Relaxed surfaces of MoN9 (Pm-3m)

Miller indices refer to the conventional cell with roughly a = 6.4 Å. A slab's termination, or an adsorbate's site, needn't be the most stable one. Unless it was free, the lattice is the bulk crystal's, which may come from another functional.

A (100) slab (8 Mo and 72 N atoms), relaxed in PBEsol with the first 12 atoms held:
80
Lattice="8.9916 0 0 0 17.9832 0 0 0 27.296" pbc="T T F"
N 0 0 12.475
N 4.496 4.496 12.475
N 0 8.992 12.475
N 4.496 13.487 12.475
N 0 0 13.648
N 4.496 4.496 13.648
N 0 8.992 13.648
N 4.496 13.487 13.648
N 0 0 14.821
N 4.496 4.496 14.821
N 0 8.992 14.821
N 4.496 13.487 14.821
N 0 0.252 7.296
N 4.496 13.809 7.29
N 0 0.181 8.41
N 4.496 13.769 8.406
N 4.496 4.827 8.471
N 0 9.475 8.462
Mo 4.496 4.674 10.12
N 1.44 7.723 10.103
N 7.551 7.723 10.103
Mo 0 9.181 10.09
N 3.05 3.196 10.232
N 5.942 3.196 10.232
N 2.241 2.363 10.345
N 6.751 2.363 10.345
N 2.245 6.898 10.279
N 6.746 6.898 10.279
N 3.069 12.242 10.344
N 5.923 12.242 10.344
Mo 0 0.064 10.448
N 2.259 11.403 10.427
N 6.733 11.403 10.427
Mo 4.496 13.685 10.448
N 2.248 15.87 10.429
N 6.744 15.87 10.429
N 1.398 16.686 10.381
N 7.594 16.686 10.381
N 1.43 1.525 10.468
N 7.561 1.525 10.468
N 3.046 6.073 10.5
N 5.945 6.073 10.5
N 3.099 15.055 10.454
N 5.893 15.055 10.454
N 1.453 10.567 10.554
N 7.539 10.567 10.554
N 3.043 2.921 16.742
N 5.948 2.921 16.742
N 1.45 7.414 16.796
N 7.542 7.414 16.796
N 3.065 11.962 16.828
N 5.926 11.962 16.828
Mo 4.496 13.423 16.848
N 1.397 16.415 16.842
N 7.595 16.415 16.842
Mo 0 17.785 16.848
N 2.237 2.084 16.869
N 6.754 2.084 16.869
N 3.098 14.785 16.915
N 5.894 14.785 16.915
N 2.248 15.601 16.867
N 6.743 15.601 16.867
N 1.427 1.245 16.952
N 7.565 1.245 16.952
N 2.251 6.589 17.017
N 6.741 6.589 17.017
N 2.255 11.124 16.951
N 6.736 11.124 16.951
N 1.446 10.292 17.064
N 7.546 10.292 17.064
Mo 4.496 4.307 17.206
N 3.055 5.765 17.193
N 5.936 5.765 17.193
Mo 0 8.813 17.176
N 4.496 4.012 18.834
N 0 8.661 18.825
N 4.496 13.306 18.886
N 0 17.702 18.89
N 4.496 13.236 20
N 0 17.662 20.006

A (100) slab (4 Mo and 36 N atoms), relaxed in PBEsol with the first 18 atoms held:
40
Lattice="8.9916 0 0 0 8.9916 0 0 0 25.2899" pbc="T T F"
N 0 0 10.469
N 4.496 4.496 10.469
N 0 0 11.642
N 4.496 4.496 11.642
Mo 0 0 13.648
N 1.419 1.419 13.648
N 7.573 1.419 13.648
N 2.248 2.248 13.648
N 6.744 2.248 13.648
N 3.077 3.077 13.648
N 5.914 3.077 13.648
Mo 4.496 4.496 13.648
N 3.077 5.914 13.648
N 5.914 5.914 13.648
N 2.248 6.744 13.648
N 6.744 6.744 13.648
N 1.419 7.573 13.648
N 7.573 7.573 13.648
N 1.413 1.413 7.198
N 7.579 1.413 7.198
N 2.248 2.248 7.236
N 6.744 2.248 7.236
N 3.083 3.083 7.198
N 5.909 3.083 7.198
N 3.083 5.909 7.198
N 5.909 5.909 7.198
N 2.248 6.744 7.236
N 6.744 6.744 7.236
N 1.413 7.579 7.198
N 7.579 7.579 7.198
Mo 0 0 7.386
Mo 4.496 4.496 7.386
N 0 0 9.293
N 4.496 4.496 9.293
N 0 0 15.607
N 4.496 4.496 15.607
N 0 0 16.801
N 4.496 4.496 16.801
N 0 0 17.956
N 4.496 4.496 17.956

A (110) slab (6 Mo and 54 N atoms), relaxed in PBEsol with the first 24 atoms held:
60
Lattice="8.9916 0 0 0 12.716 0 0 0 28.0674" pbc="T T F"
N 2.248 0 11.786
N 6.744 0 11.786
N 2.248 6.358 11.786
N 6.744 6.358 11.786
N 1.419 0 12.615
N 7.573 0 12.615
N 1.419 6.358 12.615
N 7.573 6.358 12.615
Mo 0 0 14.034
N 0 2.006 14.034
N 0 3.179 14.034
N 0 4.352 14.034
Mo 0 6.358 14.034
N 0 8.364 14.034
N 0 9.537 14.034
N 0 10.71 14.034
N 1.419 0 15.452
N 7.573 0 15.452
N 1.419 6.358 15.452
N 7.573 6.358 15.452
N 2.248 0 16.282
N 6.744 0 16.282
N 2.248 6.358 16.282
N 6.744 6.358 16.282
N 6.209 0 6.779
N 2.776 6.358 6.784
N 5.491 0 7.625
N 3.497 6.358 7.628
N 2.793 0 8.227
N 6.196 6.358 8.226
Mo 4.108 0 9.228
Mo 4.882 6.358 9.228
N 4.498 2.011 9.382
N 4.496 3.179 9.354
N 4.493 4.347 9.383
N 4.493 8.369 9.383
N 4.496 9.537 9.354
N 4.498 10.705 9.382
N 5.968 0 10.917
N 3.023 6.358 10.917
N 3.104 0 10.99
N 5.887 6.358 10.99
N 5.887 0 17.077
N 3.104 6.358 17.077
N 3.023 0 17.151
N 5.968 6.358 17.15
N 4.494 2.011 18.685
N 4.496 3.179 18.713
N 4.498 4.347 18.685
N 4.498 8.369 18.685
N 4.496 9.537 18.713
N 4.494 10.705 18.685
Mo 4.883 0 18.84
Mo 4.109 6.358 18.839
N 6.199 0 19.84
N 2.795 6.358 19.841
N 3.501 0 20.443
N 5.494 6.358 20.439
N 2.783 0 21.288
N 6.215 6.358 21.283
